Relaxed structures: Im-3m Na(111) on P63/mmc LiNbO2(0001)

1 cell of Na(111) on 4 of LiNbO2(0001), with [1-10] along [11-20]; the film is strained by −2.1% and −2.1% in the plane and +1.7% along its normal. The learned potential PET-MAD placed the film on the substrate, for up to three pairs of terminations. DFT then relaxed up to 6 Å on each side of the interface, with the rest of the substrate held and the rest of the film rigid, and the same atoms of each slab alone.

The interface (Li16Na10Nb16O32), relaxed in r2SCAN+rVV10:
74
Lattice="-5.7923 0 0 2.8962 -5.0163 0 0 0 44.8" pbc="T T F"
Li -2.852 -4.994 6.627
Li -4.3 -2.486 6.627
O -1.467 -4.193 7.535
O 1.478 -4.165 7.461
O -2.915 -1.685 7.535
O 0.03 -1.656 7.461
Nb -0.01 -3.351 8.785
Nb -2.883 -3.339 8.847
Nb -4.331 -0.831 8.847
Nb -1.458 -0.843 8.785
O 1.436 -4.187 10.124
O -0.012 -1.679 10.124
O -1.431 -4.172 10.159
O -2.88 -1.664 10.159
Li 0.013 -5.011 11.392
Li -1.435 -2.503 11.392
Li 1.448 -2.514 11.398
Li 0 -0.006 11.398
O -2.896 -3.344 12.662
O 0 -3.344 12.662
O -4.344 -0.836 12.662
O -1.448 -0.836 12.662
Nb -1.448 -4.18 13.986
Nb 1.448 -4.18 13.986
Nb -2.896 -1.672 13.986
Nb 0 -1.672 13.986
O -2.896 -3.344 15.31
O 0 -3.344 15.31
O -4.344 -0.836 15.31
O -1.448 -0.836 15.31
Li -1.448 -2.508 16.578
Li 1.448 -2.508 16.578
Li -2.896 0 16.578
Li 0 0 16.578
O -1.448 -4.18 17.846
O 1.448 -4.18 17.846
O -2.896 -1.672 17.846
O 0 -1.672 17.846
Nb -2.896 -3.344 19.169
Nb 0 -3.344 19.169
Nb -4.344 -0.836 19.169
Nb -1.448 -0.836 19.169
O -1.448 -4.18 20.493
O 1.448 -4.18 20.493
O -2.896 -1.672 20.493
O 0 -1.672 20.493
Li 0.007 -5.014 21.756
Li -1.444 -2.501 21.756
Li 1.446 -2.508 21.758
Li -0.005 -0.001 21.758
O -2.902 -3.34 23.017
O 0.012 -3.334 23.027
O -4.346 -0.838 23.017
O -1.44 -0.828 23.034
Nb -1.447 -4.176 24.323
Nb -2.899 -1.671 24.339
Nb 1.454 -4.168 24.362
Nb 0.011 -1.668 24.363
O -0.029 -3.357 25.683
O -2.864 -3.333 25.651
O -4.322 -0.809 25.651
O -1.464 -0.842 25.699
Li -1.47 -2.506 26.718
Li -2.908 -0.014 26.717
Na -2.863 -4.989 27.253
Na 1.278 -2.589 28.801
Na -1.694 -0.946 30.085
Na -1.615 -4.237 30.743
Na 1.315 -2.54 32.423
Na -1.551 -0.854 33.597
Na -1.551 -4.199 34.867
Na 1.347 -2.527 36.155
Na -1.548 -0.849 37.151
Na -1.55 -4.196 38.42

The strained slab of Im-3m Na(111) alone (Na10), relaxed in r2SCAN+rVV10:
10
Lattice="-5.7923 0 0 2.8962 -5.0163 0 0 0 24" pbc="T T F"
Na -1.519 -4.17 6.607
Na 1.371 -2.495 7.954
Na -1.523 -0.824 8.873
Na -1.523 -4.17 10.197
Na 1.377 -2.494 11.508
Na -1.52 -0.826 12.569
Na -1.52 -4.171 13.839
Na 1.377 -2.499 15.127
Na -1.517 -0.821 16.123
Na -1.519 -4.168 17.393
